Relaxed structures from a DFT study of an N vacancy near the interface of Si4O5N2 on Si(001)

They can include metastable forms and reference structures, such as a clean host or a free molecule. Learned potentials proposed many of the starting structures, and made any amorphous part.

A periodic cell (H6N21O54Si154, net moment 1 μB), relaxed in r2SCAN:
235
Lattice="11.5491 0 0 0 11.5491 0 -0.5436 -0.5228 28.8671" pbc="T T T"
O 11.033 7.264 0.183
O 0.413 11.318 0.277
O 3.31 11.298 0.312
Si 9.314 3.882 0.536
Si 10.316 11.406 0.482
O 5.144 5.998 0.581
Si 4.631 7.526 0.643
Si 4.953 11.243 0.621
Si 2.164 3.55 0.653
Si 5.148 3.281 0.808
Si 9.513 7.398 0.821
Si 1.854 11.332 1.109
Si 2.42 7.522 1.277
O 5.707 8.088 1.73
Si 9.604 1.804 1.764
Si 9.539 9.527 1.876
Si 5.455 5.218 2.034
Si 5.486 1.458 2.112
Si 1.787 5.462 2.08
Si 1.854 1.808 2.226
Si 9.363 5.548 2.185
Si 5.569 9.648 2.26
Si 1.812 9.425 2.401
Si 7.604 1.736 3.22
Si 11.364 1.852 3.395
Si 7.385 5.609 3.396
Si 11.372 5.561 3.425
Si 7.641 9.648 3.368
Si 3.652 5.551 3.517
Si 11.306 9.432 3.479
Si 3.713 1.708 3.627
Si 3.714 9.536 3.72
Si 7.509 3.651 4.714
Si 7.497 7.609 4.692
Si 7.607 -0.058 4.784
Si 11.375 3.695 4.847
Si 11.35 7.497 4.807
Si 11.359 11.431 4.755
Si 3.725 3.665 4.921
Si 3.698 7.5 4.877
Si 3.67 11.425 5.036
Si 9.403 7.526 6.131
Si 9.485 -0.107 6.181
Si 1.754 3.676 6.219
Si 5.666 3.657 6.216
Si 9.418 3.691 6.157
Si 1.733 7.529 6.183
Si 5.644 7.551 6.182
Si 1.678 11.417 6.222
Si 5.684 11.423 6.206
Si 5.657 5.618 7.546
Si 9.42 5.622 7.535
Si 1.709 9.471 7.527
Si 5.628 9.48 7.544
Si 9.443 9.476 7.502
Si 1.728 1.767 7.589
Si 5.646 1.755 7.592
Si 9.459 1.786 7.568
Si 1.746 5.619 7.568
Si 3.685 1.747 8.905
Si 11.374 1.772 8.949
Si 3.701 5.628 8.906
Si 7.537 5.624 8.949
Si 11.357 5.625 8.92
Si 3.653 9.495 8.86
Si 7.542 9.486 8.91
Si 11.357 9.483 8.897
Si 7.547 1.75 8.951
Si 3.663 7.594 10.246
Si -0.174 -0.165 10.309
Si 3.662 -0.17 10.278
Si 7.529 -0.166 10.327
Si -0.172 3.69 10.289
Si 3.686 3.672 10.252
Si 7.525 3.677 10.28
Si -0.173 7.583 10.266
Si 7.534 7.578 10.281
Si 9.441 3.642 11.62
Si 1.773 3.657 11.632
Si 5.596 3.683 11.63
Si 1.749 7.559 11.649
Si 9.466 7.604 11.63
Si 5.583 7.658 11.609
Si 1.765 -0.172 11.684
Si 5.564 -0.162 11.664
Si 9.46 -0.159 11.688
Si 9.483 5.613 12.846
Si 5.533 5.694 12.852
Si 5.559 1.757 13.022
Si 1.754 5.587 12.961
Si 1.745 1.755 13.058
Si 9.442 1.759 13.06
Si 1.802 9.461 13.08
Si 5.613 9.521 13.115
Si 9.45 9.491 13.081
Si 7.515 5.774 14.046
Si -0.213 5.441 14.256
Si 3.687 5.675 14.316
Si -0.184 1.712 14.444
Si 7.477 1.724 14.388
Si 3.667 1.813 14.443
Si -0.151 9.42 14.406
Si 3.708 9.46 14.533
Si 7.555 9.621 14.521
Si 7.324 3.859 15.292
Si -0.126 7.366 15.541
Si 7.528 7.546 15.6
Si -0.188 -0.233 15.815
Si 3.724 -0.1 15.827
Si -0.268 3.614 15.844
Si 3.6 3.809 15.756
Si 3.723 7.476 15.884
Si 7.612 -0.017 16.067
Si 9.06 3.857 16.759
Si 5.614 4.445 16.802
Si 9.486 7.081 16.789
Si 1.738 0.169 17.045
Si 5.77 6.798 16.952
Si 1.676 6.884 16.953
H 1.725 1.669 17.067
Si 1.693 4.375 17.083
Si 5.568 -0.043 17.324
N 9.286 5.425 17.427
Si 9.676 -0.035 17.483
O 8.291 2.761 17.791
O 5.336 10.108 18.221
O 1.355 7.838 18.263
N 5.641 1.341 18.447
O 6.027 3.954 18.351
N 9.77 7.629 18.431
O 10.231 1.128 18.537
O 6.261 6.969 18.516
O 9.482 10.233 18.466
Si 6.889 2.603 18.619
O 1.963 3.717 18.573
Si 9.688 6.002 18.965
Si 1.826 -0.055 19.386
Si 9.38 8.938 19.429
O 11.109 5.436 19.5
N 3.543 -0.103 19.636
O 3.39 8.668 19.596
Si 4.406 9.938 19.569
Si 1.78 8.371 19.724
Si 4.528 1.319 19.808
Si 7.12 7.064 19.89
Si 10.848 1.335 20.044
N 1.028 1.49 19.972
N 7.785 8.668 20.002
O 7.389 2.336 20.127
Si 1.907 3.041 20.051
N 8.46 5.917 20.133
N 1.165 9.993 20.094
N 3.472 2.527 20.586
O 1.32 7.102 20.719
O 7.543 -0.292 20.786
O 10.346 9.036 20.785
O 5.401 9.705 20.822
O 10.568 0.005 20.91
O 10.131 2.518 20.904
Si 0.417 5.694 20.862
O 1.305 4.289 21.005
H 6.136 6.848 20.95
Si 7.007 9.753 21.056
Si 7.04 1.189 21.243
Si -0.136 10.212 21.206
N 5.36 1.161 21.361
Si 8.986 5.637 21.739
H 2.891 0.529 22.103
Si 3.871 1.617 22.088
N 10.706 5.847 22.071
Si 9.243 2.678 22.278
O 8.595 4.157 22.264
O 8.002 1.639 22.465
O 8.114 6.7 22.582
O 7.329 9.29 22.586
O 0.482 10.435 22.704
Si 7.257 7.843 23.316
O 5.673 7.438 23.373
O 10.184 2.476 23.57
O 3.94 2.054 23.659
H 1.093 4.616 23.691
Si 10.917 6.178 23.76
O 10.832 7.785 24.025
Si 0.98 10.941 24.191
N 0.832 5.417 24.252
O 3.26 8.124 24.299
O 2.511 -0.07 24.37
H 7.156 4.468 24.355
O 0.088 0.64 24.696
O 9.668 5.632 24.666
Si 4.734 7.536 24.684
Si 3.58 1.034 24.917
N 7.873 7.842 24.904
Si 10.506 1.756 24.979
N 0.857 9.515 25.135
N 7.144 5.005 25.212
Si 10.869 8.787 25.308
O 4.914 0.265 25.415
O 4.617 6.06 25.388
O 9.796 9.992 25.373
Si 8.364 6.203 25.472
Si 2.202 8.54 25.476
O 9.233 1.001 25.643
N 5.398 8.645 25.821
Si 1.4 5.515 25.86
O 11.001 2.927 25.976
Si 7.078 8.894 26.017
N 7.283 10.608 26.019
O 1.762 7.088 26.073
O 3.035 1.926 26.151
Si 5.745 5.161 26.181
Si 8.914 11.071 26.229
O 2.535 4.449 26.271
O 2.957 9.377 26.621
Si 5.925 -0.068 26.657
O 10.67 7.909 26.662
N 5.102 3.68 26.784
Si 3.413 3.285 26.986
N 0.155 5.343 27.043
Si 4.447 9.1 27.161
O 6.467 1.306 27.317
Si -0.407 3.751 27.364
O 6.315 6.016 27.459
O 7.54 8.382 27.496
Si 7.769 6.752 27.683
Si -0.162 6.894 27.729
O 9.253 11.018 27.814
Si 6.058 2.761 27.937
N 5.1 10.529 27.876
O 9.806 3.827 28.237
O 4.309 7.862 28.174
O 0.601 2.864 28.262
H 1.041 7.57 28.263
O 7.411 3.433 28.497
N 3.144 3.006 28.697

A periodic cell (H6N21O54Si154, charge -1), relaxed in r2SCAN:
235
Lattice="11.5491 0 0 0 11.5491 0 -0.5436 -0.5228 28.8671" pbc="T T T"
O 10.826 7.308 0.092
O 3.312 11.324 0.295
O 0.441 11.36 0.251
Si 10.355 11.462 0.506
Si 9.274 3.88 0.559
O 5.143 6.011 0.575
Si 2.185 3.572 0.671
Si 4.553 7.513 0.659
Si 4.942 11.237 0.664
Si 5.173 3.266 0.838
Si 9.392 7.568 0.948
Si 2.257 7.594 1.022
Si 1.865 11.366 1.116
Si 9.571 1.825 1.783
O 5.545 8.068 1.82
Si 5.449 5.222 2.037
Si 1.76 5.533 2.021
Si 9.552 9.658 1.961
Si 5.485 1.446 2.141
Si 1.838 1.84 2.23
Si 9.303 5.594 2.163
Si 5.526 9.651 2.306
Si 1.817 9.439 2.38
Si 7.589 1.744 3.233
Si 11.349 1.872 3.397
Si 7.355 5.621 3.414
Si 11.342 5.604 3.382
Si 7.611 9.659 3.388
Si 3.622 5.566 3.497
Si 11.336 9.471 3.515
Si 3.694 1.734 3.63
Si 3.681 9.565 3.752
Si 7.478 3.661 4.729
Si 7.49 7.619 4.717
Si 11.354 -0.083 4.785
Si 7.582 -0.046 4.806
Si 11.342 3.736 4.826
Si 11.331 7.513 4.816
Si 3.678 3.697 4.915
Si 3.678 7.512 4.886
Si 3.637 11.456 5.054
Si 9.392 7.539 6.149
Si 5.655 -0.109 6.218
Si 9.467 -0.101 6.193
Si 1.713 3.704 6.219
Si 5.627 3.696 6.214
Si 9.396 3.711 6.155
Si 1.713 7.542 6.191
Si 5.626 7.569 6.19
Si 1.66 -0.108 6.254
Si 9.413 5.634 7.538
Si 1.698 9.481 7.536
Si 5.606 9.498 7.549
Si 9.43 9.488 7.509
Si 1.707 1.8 7.598
Si 5.613 1.785 7.585
Si 9.443 1.804 7.561
Si 1.726 5.635 7.574
Si 5.629 5.638 7.552
Si 3.664 1.765 8.912
Si 7.525 1.772 8.936
Si 3.68 5.645 8.918
Si 7.522 5.639 8.944
Si 11.342 5.634 8.93
Si 3.639 9.502 8.876
Si 7.527 9.5 8.911
Si 11.344 9.493 8.906
Si 11.351 1.787 8.953
Si -0.188 -0.15 10.313
Si 3.647 -0.156 10.283
Si 7.511 -0.149 10.32
Si -0.179 3.7 10.299
Si 3.674 3.686 10.261
Si 7.512 3.69 10.275
Si -0.184 7.593 10.275
Si 3.649 7.602 10.264
Si 7.523 7.59 10.281
Si 9.428 3.65 11.618
Si 1.764 3.661 11.638
Si 5.588 3.692 11.627
Si 9.453 7.615 11.627
Si 5.576 7.664 11.609
Si 1.751 -0.162 11.684
Si 5.553 -0.152 11.659
Si 9.444 -0.145 11.684
Si 1.738 7.567 11.653
Si 9.474 5.622 12.843
Si 5.532 5.7 12.849
Si 5.553 1.764 13.015
Si 1.748 5.594 12.961
Si 1.742 1.76 13.063
Si 9.433 1.767 13.06
Si 1.794 9.47 13.072
Si 5.608 9.531 13.108
Si 9.438 9.501 13.076
Si 7.509 5.776 14.051
Si -0.219 5.445 14.254
Si 3.687 5.678 14.314
Si -0.191 1.716 14.446
Si 7.469 1.729 14.387
Si 3.671 1.816 14.444
Si -0.158 9.425 14.399
Si 3.702 9.463 14.527
Si 7.547 9.625 14.522
Si 7.318 3.861 15.297
Si -0.131 7.37 15.533
Si 7.517 7.549 15.601
Si -0.193 -0.233 15.812
Si 3.735 -0.1 15.822
Si -0.266 3.62 15.84
Si 3.607 3.81 15.753
Si 3.724 7.48 15.877
Si 7.619 -0.019 16.058
Si 9.064 3.858 16.748
Si 5.616 4.447 16.81
Si 9.48 7.088 16.771
Si 1.679 6.878 16.928
Si 1.743 0.176 17.026
Si 5.767 6.794 16.952
H 1.72 1.673 17.078
Si 1.699 4.377 17.065
Si 5.583 -0.048 17.312
N 9.274 5.43 17.419
Si 9.677 -0.039 17.474
O 8.307 2.768 17.805
O 1.365 7.84 18.244
O 5.368 10.11 18.235
N 5.655 1.336 18.447
O 6.032 3.951 18.366
N 9.774 7.629 18.427
O 10.237 1.116 18.547
O 6.26 6.974 18.527
O 9.483 10.241 18.483
Si 6.899 2.601 18.613
O 1.982 3.716 18.564
Si 9.696 6.002 18.943
Si 1.843 -0.06 19.356
Si 9.393 8.935 19.424
O 11.123 5.425 19.466
N 3.557 -0.112 19.64
O 3.413 8.661 19.593
Si 4.427 9.933 19.567
Si 1.802 8.369 19.693
Si 4.542 1.31 19.798
Si 7.133 7.06 19.882
Si 10.87 1.321 20.037
N 1.048 1.484 19.965
Si 1.928 3.032 20.032
N 7.804 8.658 20.021
O 7.399 2.323 20.127
N 8.479 5.916 20.132
N 1.183 9.985 20.068
N 3.488 2.518 20.588
O 1.348 7.093 20.694
O 7.565 -0.308 20.817
Si 0.447 5.687 20.808
O 10.365 9.027 20.784
O 5.413 9.694 20.834
O 10.605 0.001 20.931
O 10.149 2.502 20.902
O 1.33 4.288 20.989
H 6.167 6.838 20.962
Si 7.019 9.739 21.066
Si 7.046 1.179 21.238
Si -0.105 10.197 21.186
N 5.369 1.138 21.357
Si 9.012 5.623 21.721
N 10.745 5.843 22.027
H 2.888 0.526 22.108
Si 3.885 1.599 22.082
Si 9.255 2.654 22.265
O 8.633 4.145 22.259
O 7.995 1.641 22.467
O 8.12 6.655 22.61
O 7.335 9.262 22.606
O 0.536 10.381 22.684
Si 7.237 7.812 23.307
O 5.655 7.423 23.384
O 10.176 2.422 23.567
O 3.991 2.015 23.662
H 1.355 4.803 23.671
Si 10.986 6.151 23.695
O 10.808 7.742 24.017
Si 1.022 10.895 24.166
N 0.883 5.452 24.286
O 2.533 -0.081 24.386
O 3.245 8.059 24.356
H 7.202 4.234 24.469
O 9.713 5.533 24.536
O 0.068 0.549 24.665
Si 4.728 7.491 24.709
Si 3.62 1.013 24.929
Si 10.472 1.646 24.949
N 7.852 7.722 24.917
N 0.891 9.472 25.113
N 7.173 4.912 25.219
Si 8.386 6.093 25.244
Si 10.911 8.762 25.277
O 4.939 0.211 25.441
O 4.648 5.995 25.371
O 9.79 9.911 25.367
Si 2.202 8.489 25.546
O 9.18 0.885 25.577
Si 1.354 5.534 25.942
N 5.391 8.583 25.857
O 10.95 2.769 25.997
O 3.067 1.938 26.135
Si 7.08 8.719 26.136
N 7.297 10.45 26.135
Si 5.764 5.119 26.192
O 1.788 7.068 26.214
Si 8.919 10.98 26.246
O 2.469 4.456 26.384
Si 5.94 -0.137 26.696
O 10.819 7.915 26.654
O 2.96 9.365 26.657
N 5.109 3.665 26.798
O 8.87 6.274 26.884
Si 3.408 3.279 27.022
N -0.032 5.258 26.95
Si 4.443 9.077 27.197
O 6.487 1.261 27.302
Si -0.424 3.616 27.354
O 6.374 6.044 27.401
Si 10.501 6.532 27.403
Si 7.532 7.099 27.833
O 9.295 10.967 27.815
Si 6.067 2.714 27.948
N 5.117 10.484 27.915
O 0.692 2.858 28.21
O 4.389 7.831 28.201
O 9.841 3.725 28.287
O 7.43 3.428 28.42
H 1.172 7.322 28.536
N 3.175 2.989 28.718

A periodic cell (H6N21O54Si154, charge -1), relaxed in r2SCAN:
235
Lattice="11.5491 0 0 0 11.5491 0 -0.5436 -0.5228 28.8671" pbc="T T T"
O 10.903 7.255 0.133
O 0.43 11.325 0.232
O 3.319 11.307 0.266
Si 10.342 11.416 0.503
Si 2.239 3.564 0.643
Si 9.311 3.819 0.577
O 5.237 6.018 0.56
Si 4.617 7.51 0.626
Si 4.956 11.244 0.62
Si 5.214 3.288 0.806
Si 9.481 7.423 1.028
Si 2.317 7.571 1
Si 1.869 11.342 1.085
Si 9.586 1.77 1.801
O 5.588 8.078 1.796
Si 9.559 9.581 1.944
Si 5.508 5.224 2.026
Si 1.811 5.513 2.007
Si 5.501 1.453 2.101
Si 1.864 1.821 2.196
Si 9.381 5.483 2.234
Si 5.551 9.661 2.278
Si 1.84 9.416 2.353
Si 7.597 1.722 3.231
Si 11.383 1.849 3.389
Si 7.398 5.599 3.427
Si 11.419 5.56 3.414
Si 7.63 9.642 3.382
Si 3.672 5.556 3.483
Si 11.357 9.437 3.494
Si 3.716 1.719 3.604
Si 3.705 9.554 3.725
Si 7.497 3.635 4.736
Si 7.514 7.605 4.716
Si 7.601 -0.066 4.803
Si 11.387 3.695 4.843
Si 11.362 7.491 4.817
Si 11.379 11.436 4.77
Si 3.708 3.679 4.898
Si 3.706 7.504 4.871
Si 3.66 11.442 5.034
Si 9.419 7.525 6.147
Si 1.754 3.68 6.224
Si 5.645 3.673 6.215
Si 9.422 3.691 6.154
Si 1.744 7.528 6.188
Si 5.648 7.552 6.185
Si 1.685 11.421 6.242
Si 5.672 11.42 6.212
Si 9.491 11.433 6.184
Si 5.643 5.621 7.549
Si 9.43 5.617 7.534
Si 1.72 9.467 7.533
Si 5.622 9.48 7.546
Si 9.448 9.475 7.505
Si 1.731 1.775 7.598
Si 5.627 1.762 7.585
Si 9.461 1.785 7.559
Si 1.747 5.619 7.571
Si 3.682 1.746 8.918
Si 7.54 1.756 8.936
Si 11.369 1.772 8.949
Si 3.697 5.631 8.919
Si 7.536 5.625 8.941
Si 11.359 5.622 8.925
Si 3.656 9.488 8.878
Si 7.542 9.488 8.909
Si 11.362 9.482 8.901
Si -0.178 -0.163 10.313
Si 3.659 -0.173 10.29
Si 7.521 -0.163 10.322
Si -0.17 3.688 10.296
Si 3.684 3.672 10.263
Si 7.521 3.677 10.275
Si -0.174 7.582 10.272
Si 3.659 7.588 10.266
Si 7.531 7.577 10.28
Si 9.437 3.64 11.618
Si 1.771 3.651 11.638
Si 5.596 3.682 11.63
Si 9.463 7.606 11.626
Si 5.584 7.652 11.613
Si 1.759 -0.173 11.687
Si 5.563 -0.163 11.666
Si 9.453 -0.156 11.685
Si 1.745 7.557 11.653
Si 9.479 5.614 12.844
Si 5.533 5.689 12.856
Si 5.555 1.755 13.021
Si 1.749 5.585 12.962
Si 1.745 1.751 13.064
Si 9.435 1.757 13.062
Si 1.795 9.459 13.075
Si 5.611 9.519 13.115
Si 9.442 9.491 13.079
Si 7.513 5.768 14.054
Si -0.217 5.442 14.261
Si 3.682 5.67 14.319
Si -0.189 1.712 14.445
Si 7.471 1.721 14.394
Si 3.669 1.811 14.449
Si -0.157 9.418 14.406
Si 3.699 9.457 14.531
Si 7.55 9.613 14.529
Si 7.317 3.855 15.302
Si -0.131 7.367 15.546
Si 7.519 7.537 15.609
Si -0.198 -0.233 15.813
Si 3.725 -0.105 15.828
Si -0.272 3.614 15.844
Si 3.594 3.803 15.763
Si 3.71 7.475 15.881
Si 7.609 -0.029 16.067
Si 9.059 3.848 16.759
Si 5.606 4.444 16.805
Si 9.481 7.074 16.784
Si 5.753 6.79 16.944
Si 1.672 6.869 16.948
Si 1.732 0.177 17.035
H 1.713 1.674 17.09
Si 1.684 4.377 17.078
Si 5.568 -0.056 17.321
N 9.282 5.416 17.439
Si 9.669 -0.041 17.473
O 8.293 2.761 17.813
O 5.337 10.105 18.249
O 1.361 7.802 18.285
O 6.018 3.952 18.364
N 9.769 7.619 18.441
N 5.64 1.333 18.454
O 6.225 6.972 18.525
O 9.493 10.233 18.478
O 10.221 1.114 18.552
Si 6.883 2.603 18.617
O 1.939 3.739 18.591
Si 9.677 5.997 18.966
Si 1.821 -0.059 19.367
Si 9.383 8.933 19.423
O 11.078 5.425 19.55
O 3.386 8.66 19.639
Si 4.401 9.933 19.586
N 3.534 -0.11 19.653
Si 1.774 8.358 19.732
Si 4.519 1.315 19.798
Si 7.101 7.071 19.874
Si 10.847 1.323 20.043
N 1.023 1.488 19.979
N 7.784 8.665 19.995
O 7.375 2.345 20.138
Si 1.894 3.044 20.053
N 8.435 5.915 20.134
N 1.154 9.985 20.076
N 3.466 2.529 20.583
O 7.543 -0.29 20.779
O 1.295 7.102 20.754
O 10.336 9.031 20.795
O 5.403 9.7 20.843
O 10.577 0.006 20.941
O 10.121 2.509 20.905
Si 0.401 5.69 20.895
O 1.288 4.284 21.037
H 6.146 6.865 20.966
Si 7.013 9.754 21.042
Si 7.024 1.186 21.234
Si -0.132 10.201 21.193
N 5.348 1.149 21.358
Si 8.964 5.609 21.716
H 2.869 0.545 22.109
Si 3.864 1.62 22.075
N 10.66 5.839 22.105
Si 9.231 2.65 22.269
O 8.585 4.137 22.284
O 7.984 1.624 22.468
O 8.102 6.638 22.638
O 7.379 9.287 22.574
O 0.517 10.39 22.688
O 5.671 7.483 23.331
Si 7.255 7.85 23.294
O 3.963 2.057 23.646
O 10.166 2.457 23.57
H 0.943 4.607 23.742
Si 10.757 6.154 23.815
O 10.773 7.767 24.092
Si 1.021 10.91 24.161
H 7.319 4.317 24.323
N 0.669 5.385 24.331
O 3.272 8.051 24.327
O 2.53 -0.059 24.372
O 0.075 0.576 24.65
Si 4.766 7.506 24.669
Si 3.609 1.045 24.908
Si 10.492 1.681 24.949
N 7.882 7.774 24.893
N 7.332 4.933 25.127
Si 8.581 6.137 25.103
N 0.911 9.486 25.11
O 4.758 5.991 25.293
Si 10.929 8.796 25.342
O 4.933 0.253 25.402
O 9.819 9.952 25.437
Si 2.222 8.482 25.509
O 9.211 0.942 25.602
N 5.424 8.605 25.812
Si 1.336 5.511 25.916
O 10.984 2.819 25.976
Si 7.099 8.845 26.007
N 7.294 10.557 26.008
O 3.076 1.964 26.123
Si 5.885 5.102 26.083
O 1.776 7.048 26.12
O 2.509 4.475 26.312
Si 8.913 11.039 26.256
Si 5.941 -0.092 26.647
O 2.985 9.322 26.641
N 5.176 3.677 26.73
O 10.879 7.944 26.722
O 8.979 6.226 26.837
Si 3.461 3.316 26.975
N 0.017 5.25 27.001
Si 4.485 9.076 27.167
O 6.507 1.285 27.28
O 6.452 5.998 27.327
Si -0.386 3.607 27.372
Si 10.572 6.539 27.436
O 7.58 8.365 27.495
O 9.234 11.023 27.837
Si 6.108 2.742 27.918
Si 7.68 6.811 27.941
N 5.122 10.513 27.863
O 0.746 2.828 28.184
O 4.443 7.823 28.163
O 9.892 3.673 28.322
O 7.478 3.432 28.422
H 1.24 7.288 28.507
N 3.226 3.035 28.677

A periodic cell (H6N21O54Si154, charge +1), relaxed in HSE06:
235
Lattice="11.5491 0 0 0 11.5491 0 -0.5436 -0.5228 28.8671" pbc="T T T"
O 10.916 7.244 0.132
O 0.41 11.341 0.311
O 3.319 11.306 0.315
Si 10.322 11.415 0.526
Si 2.239 3.569 0.648
Si 9.322 3.814 0.583
O 5.239 6.027 0.593
Si 4.957 11.238 0.624
Si 4.627 7.52 0.663
Si 5.204 3.298 0.806
Si 9.494 7.416 1.008
Si 2.323 7.573 1.026
Si 1.868 11.346 1.12
Si 9.597 1.777 1.837
O 5.583 8.071 1.855
Si 5.506 5.229 2.045
Si 1.828 5.517 2.035
Si 9.565 9.565 1.961
Si 5.498 1.462 2.112
Si 1.88 1.827 2.223
Si 9.392 5.489 2.24
Si 5.546 9.661 2.3
Si 1.842 9.416 2.377
Si 7.597 1.718 3.259
Si 11.396 1.858 3.416
Si 7.409 5.595 3.439
Si 11.429 5.554 3.432
Si 7.631 9.643 3.398
Si 3.68 5.557 3.512
Si 11.36 9.435 3.513
Si 3.727 1.718 3.632
Si 3.704 9.559 3.749
Si 7.516 3.635 4.746
Si 7.516 7.605 4.717
Si 7.603 -0.068 4.818
Si 11.374 7.489 4.822
Si 11.385 11.439 4.777
Si 3.724 3.679 4.918
Si 11.4 3.698 4.866
Si 3.718 7.507 4.882
Si 3.662 11.444 5.056
Si 9.424 7.525 6.145
Si 9.498 -0.11 6.19
Si 1.769 3.68 6.24
Si 5.662 3.664 6.225
Si 9.434 3.691 6.169
Si 1.754 7.525 6.194
Si 5.657 7.55 6.194
Si 5.678 11.419 6.224
Si 1.685 11.428 6.254
Si 9.434 5.621 7.546
Si 1.725 9.469 7.538
Si 9.46 9.476 7.511
Si 1.737 1.774 7.614
Si 5.642 1.758 7.6
Si 9.472 1.785 7.575
Si 1.761 5.621 7.585
Si 5.664 5.62 7.56
Si 5.634 9.477 7.558
Si 3.693 1.746 8.924
Si 7.553 1.753 8.949
Si 3.713 5.628 8.922
Si 11.368 5.626 8.931
Si 3.663 9.492 8.875
Si 7.554 9.486 8.915
Si 11.372 9.482 8.905
Si -0.169 1.774 8.963
Si 7.548 5.625 8.956
Si -0.163 -0.167 10.316
Si 3.671 -0.174 10.29
Si 7.537 -0.165 10.327
Si -0.164 3.691 10.299
Si 3.697 3.672 10.264
Si 7.534 3.677 10.281
Si -0.163 7.583 10.274
Si 3.672 7.593 10.258
Si 7.544 7.579 10.286
Si 9.448 3.642 11.623
Si 1.782 3.656 11.637
Si 5.609 3.679 11.633
Si 9.475 7.605 11.633
Si 5.593 7.657 11.614
Si 1.773 -0.175 11.692
Si 5.577 -0.166 11.669
Si 9.468 -0.159 11.689
Si 1.757 7.558 11.657
Si 9.492 5.614 12.846
Si 5.543 5.689 12.85
Si 5.571 1.754 13.023
Si 1.762 5.585 12.963
Si 1.755 1.754 13.06
Si 9.451 1.758 13.06
Si 1.809 9.458 13.085
Si 5.624 9.517 13.119
Si 9.457 9.491 13.083
Si 7.523 5.771 14.04
Si -0.204 5.441 14.257
Si 3.697 5.666 14.31
Si -0.175 1.714 14.44
Si 7.487 1.718 14.388
Si 3.679 1.808 14.441
Si -0.145 9.418 14.409
Si 3.716 9.454 14.531
Si 7.564 9.616 14.525
Si 7.335 3.857 15.285
Si -0.116 7.362 15.545
Si 7.537 7.534 15.597
Si -0.18 -0.227 15.808
Si 3.732 -0.105 15.822
Si -0.262 3.615 15.837
Si 3.608 3.803 15.751
Si 3.734 7.464 15.87
Si 7.617 -0.022 16.067
Si 9.066 3.85 16.756
Si 5.622 4.441 16.788
Si 9.493 7.061 16.785
Si 5.775 6.79 16.942
Si 1.695 6.865 16.942
Si 1.746 0.191 17.029
H 1.736 1.691 17.036
Si 1.701 4.368 17.074
Si 5.567 -0.048 17.326
N 9.296 5.411 17.439
Si 9.682 -0.038 17.473
O 8.29 2.748 17.777
O 5.335 10.113 18.233
O 6.03 3.946 18.335
O 1.399 7.792 18.274
N 5.639 1.341 18.439
N 9.765 7.619 18.426
O 9.498 10.223 18.445
O 10.231 1.11 18.546
O 6.251 6.97 18.512
Si 6.888 2.598 18.603
O 1.949 3.735 18.579
Si 9.681 6.003 18.971
Si 1.832 -0.05 19.365
Si 9.392 8.937 19.412
N 3.544 -0.101 19.637
O 11.082 5.441 19.55
O 3.403 8.667 19.629
Si 4.41 9.943 19.58
Si 1.796 8.36 19.724
Si 4.525 1.324 19.793
Si 7.115 7.084 19.872
Si 10.86 1.318 20.042
N 1.033 1.492 19.962
Si 1.902 3.049 20.048
N 7.795 8.677 19.986
O 7.388 2.337 20.114
N 8.444 5.931 20.139
N 1.173 9.987 20.057
N 3.47 2.531 20.577
O 1.308 7.109 20.741
O 7.551 -0.286 20.79
O 10.358 9.033 20.766
O 5.415 9.712 20.829
O 10.602 -0.003 20.927
O 10.133 2.49 20.913
Si 0.411 5.702 20.891
O 1.295 4.294 21.018
H 6.151 6.885 20.959
Si 7.021 9.759 21.041
Si 7.031 1.193 21.224
Si -0.109 10.195 21.181
N 5.355 1.164 21.341
Si 8.976 5.617 21.72
H 2.886 0.541 22.102
Si 3.874 1.623 22.07
N 10.673 5.859 22.105
Si 9.24 2.647 22.272
O 8.615 4.141 22.278
O 7.98 1.641 22.458
O 7.378 9.274 22.565
O 8.103 6.627 22.655
O 0.538 10.375 22.675
O 5.668 7.485 23.34
Si 7.249 7.845 23.293
O 3.978 2.049 23.643
O 10.153 2.445 23.586
H 0.962 4.631 23.725
Si 10.762 6.162 23.815
O 10.77 7.767 24.116
Si 1.027 10.901 24.151
H 7.328 4.312 24.336
N 0.66 5.377 24.337
O 3.277 8.042 24.346
O 2.526 -0.048 24.371
O 0.063 0.552 24.635
Si 4.771 7.501 24.68
Si 3.614 1.044 24.903
N 7.874 7.775 24.894
Si 10.494 1.661 24.952
N 7.343 4.933 25.135
Si 8.582 6.144 25.083
N 0.92 9.482 25.113
O 4.774 5.99 25.307
O 4.927 0.244 25.413
Si 10.94 8.793 25.361
Si 2.224 8.469 25.52
O 9.821 9.936 25.486
O 9.221 0.929 25.629
N 5.424 8.598 25.833
Si 1.334 5.502 25.914
O 11.003 2.785 25.99
Si 7.099 8.843 26.013
N 7.293 10.555 26.034
O 3.097 1.968 26.124
Si 5.9 5.103 26.089
O 1.774 7.035 26.128
O 2.506 4.471 26.321
Si 8.913 11.032 26.281
Si 5.932 -0.096 26.654
N 5.183 3.683 26.748
O 10.905 7.938 26.74
O 2.982 9.291 26.669
O 8.989 6.235 26.831
Si 3.466 3.32 26.971
N 0.014 5.234 27.002
Si 4.486 9.067 27.182
O 6.483 1.279 27.303
O 6.468 5.979 27.347
Si -0.392 3.593 27.37
Si 10.58 6.532 27.43
O 7.585 8.36 27.499
Si 6.101 2.74 27.924
Si 7.7 6.806 27.92
N 5.113 10.512 27.879
O 9.224 11.027 27.869
O 0.716 2.827 28.23
O 4.463 7.845 28.219
O 9.877 3.659 28.313
O 7.46 3.401 28.487
H 1.253 7.263 28.529
N 3.218 3.042 28.685
